Relaxed surfaces of Tl2TiO3 (Cmcm)

Miller indices refer to the conventional cell with roughly a = 10.4 Å, b = 7.1 Å, c = 5.5 Å. A slab's termination, or an adsorbate's site, needn't be the most stable one. Unless it was free, the lattice is the bulk crystal's, which may come from another functional.

A (100) slab (12 O, 4 Ti and 8 Tl atoms), relaxed in r2SCAN with the first 8 atoms held:
24
Lattice="5.5104 0 0 0 7.1933 0 0 0 23.219" pbc="T T F"
O 0 3.597 10.3
O 2.755 3.597 10.3
Tl 4.133 1.005 10.724
Tl 1.378 6.188 10.724
Tl 1.378 2.591 12.495
Tl 4.133 4.602 12.495
O 0 0 12.919
O 2.755 0 12.919
Tl 4.133 1.762 6.916
Tl 1.378 5.432 6.916
O 0 3.597 7.78
O 2.755 3.597 7.78
Ti 1.378 2.972 9.092
Ti 4.133 4.222 9.092
O 1.378 1.25 9.164
O 4.133 5.943 9.164
Ti 4.133 0.625 14.127
O 4.133 2.346 14.055
O 1.378 4.847 14.055
Ti 1.378 6.568 14.127
O 0 0 15.439
O 2.755 0 15.439
Tl 1.378 1.835 16.303
Tl 4.133 5.358 16.303

A (110) slab (12 O, 4 Ti and 8 Tl atoms), relaxed in r2SCAN with the first 6 atoms held:
24
Lattice="5.5104 0 0 0 6.2776 0 0 0 26.2061" pbc="T T F"
Tl 4.133 1.445 11.313
O 1.378 2.976 12.068
Tl 1.378 0.293 12.96
Tl 4.133 4.21 13.246
O 4.133 1.528 14.139
Tl 1.378 3.058 14.894
Tl 4.133 2.206 7.591
O 4.133 5.973 8.484
Tl 1.378 0.557 8.978
O 2.797 3.295 9.452
O 5.469 3.295 9.452
Ti 4.133 4.756 9.74
Ti 1.378 3.911 10.584
O 0.044 5.377 10.882
O 2.711 5.377 10.882
O 2.799 5.404 15.325
O 5.467 5.404 15.325
Ti 4.133 0.593 15.623
Ti 1.378 6.025 16.466
O 0.041 1.208 16.754
O 2.714 1.208 16.754
Tl 4.133 3.946 17.229
O 1.378 4.809 17.722
Tl 1.378 2.298 18.615

A (310) slab (24 O, 8 Ti and 16 Tl atoms), relaxed in r2SCAN with the first 18 atoms held:
48
Lattice="5.5104 0 0 0 11.9539 0 0 0 26.2691" pbc="T T F"
Tl 4.133 2.816 11.128
Tl 4.133 6.825 11.179
Ti 4.133 10.412 11.337
Ti 1.378 9.368 11.836
Tl 1.378 1.001 11.994
Tl 1.378 5.01 12.045
O 1.378 7.784 12.591
O 0 10.434 12.727
O 2.755 10.434 12.727
O 0 2.853 13.542
O 2.755 2.853 13.542
O 4.133 5.503 13.678
Tl 4.133 8.277 14.225
Tl 4.133 0.332 14.275
Ti 4.133 3.919 14.433
Ti 1.378 2.875 14.932
Tl 1.378 6.462 15.09
Tl 1.378 10.471 15.141
Tl 4.133 2.627 6.146
O 2.788 4.057 7.413
O 5.477 4.057 7.413
O 4.133 6.825 8.068
Tl 4.133 9.295 8.257
Ti 4.133 5.093 8.4
Ti 1.378 3.912 8.69
Tl 1.378 7.289 8.84
Tl 1.378 11.922 8.91
O 1.378 2.304 9.419
O 0.033 4.967 9.729
O 2.723 4.967 9.729
O 2.762 9.341 10.435
O 5.504 9.341 10.435
O 4.133 0.039 10.585
O 1.378 1.294 15.684
O 0.007 3.946 15.834
O 2.749 3.946 15.834
O 2.788 8.32 16.541
O 5.478 8.32 16.541
O 4.133 10.983 16.85
Tl 4.133 1.365 17.359
Tl 4.133 5.998 17.429
Ti 4.133 9.375 17.579
Ti 1.378 8.194 17.869
Tl 1.378 3.992 18.012
O 1.378 6.462 18.201
O 0.033 9.23 18.856
O 2.722 9.23 18.856
Tl 1.378 10.66 20.123
